Relaxed structures from a DFT study of a 4-layer stack of BN in Ab Bc Ab Bc stacking; sites lettered from the bottom, anions in capitals

They can include metastable forms, forms that only their symmetry keeps from distorting, and reference structures, such as a clean host or a free molecule. Many lattices were held, and may come from another functional.

A free-standing sheet (4 B and 4 N atoms), relaxed in r2SCAN+rVV10:
8
Lattice="2.1632 -1.2489 0 2.1632 1.2489 0 0 0 24" pbc="T T F"
N 0 0 7.09
B 1.442 0 7.092
N 1.442 0 10.368
B 2.884 0 10.368
N 0 0 13.632
B 1.442 0 13.632
N 1.442 0 16.909
B 2.884 0 16.908

A free-standing sheet (4 B and 4 N atoms), relaxed in rev-vdW-DF2:
8
Lattice="2.1726 -1.2544 0 2.1726 1.2544 0 0 0 24" pbc="T T F"
N 0 0 7.098
B 1.448 0 7.1
N 1.448 0 10.371
B 2.897 0 10.371
N 0 0 13.63
B 1.448 0 13.63
N 1.448 0 16.9
B 2.897 0 16.899

A free-standing sheet (4 B and 4 N atoms), relaxed in LDA:
8
Lattice="2.156 -1.2447 0 2.156 1.2447 0 0 0 24" pbc="T T F"
N 0 0 7.158
B 1.437 0 7.161
N 1.437 0 10.386
B 2.875 0 10.386
N 0 0 13.615
B 1.437 0 13.615
N 1.437 0 16.84
B 2.875 0 16.839
